Relaxed crystal structures

LiTiO2 (I41/amd), relaxed in PBEsol:
{"group": "I4_1/amd", "origin": 1, "cell": {"a": 4.026, "c": 8.365}, "sites": [["Ti", "4a", 0, 0, 0], ["Li", "4b", 0, 0, 0.5], ["O", "8e", 0, 0, 0.2498]]}

CaScO2 (I41/amd), relaxed in r2SCAN:
{"group": "I4_1/amd", "origin": 1, "cell": {"a": 4.608, "c": 9.18}, "sites": [["Sc", "4a", 0, 0, 0], ["Ca", "4b", 0, 0, 0.5], ["O", "8e", 0, 0, 0.2412]]}

BaAgO2 (P42/mmc), relaxed in r2SCAN:
{"group": "P4_2/mmc", "cell": {"a": 4.044, "c": 8.552}, "sites": [["Ag", "2a", 0, 0, 0], ["Ba", "2f", 0.5, 0.5, 0.25], ["O", "2e", 0, 0, 0.25], ["O", "2c", 0, 0.5, 0]]}

BaAgO2 (P42/mmc), no spin, relaxed in r2SCAN:
{"group": "P4_2/mmc", "cell": {"a": 4.044, "c": 8.552}, "sites": [["Ag", "2a", 0, 0, 0], ["Ba", "2f", 0.5, 0.5, 0.25], ["O", "2e", 0, 0, 0.25], ["O", "2c", 0, 0.5, 0]]}

BaAgO2 (Ama2), relaxed in r2SCAN:
{"group": "Ama2", "cell": {"a": 8.574, "b": 5.71, "c": 5.718}, "sites": [["Ag", "4b", 0.25, 0.0041, 0], ["Ba", "4a", 0, 0, 0.5002], ["O", "4a", 0, 0, 0.0047], ["O", "4b", 0.25, 0.2737, 0.2305]]}

SrAgO2 (P3112), relaxed in r2SCAN:
{"group": "P3_112", "cell": {"a": 4.248, "c": 13.259}, "sites": [["Ag", "3a", -0.0038, 0.0038, "1/3"], ["O", "3a", 0.4775, 0.5225, "1/3"], ["O", "3b", 0.0035, -0.0035, "5/6"], ["Sr", "3b", 0.3357, 0.6643, "5/6"]]}

LiTiO2 (R-3m), relaxed in PBEsol:
{"group": "R-3m", "cell": {"a": 2.875, "c": 14.81}, "sites": [["Li", "3a", 0, 0, 0], ["Ti", "3b", 0, 0, 0.5], ["O", "6c", 0, 0, 0.2465]]}
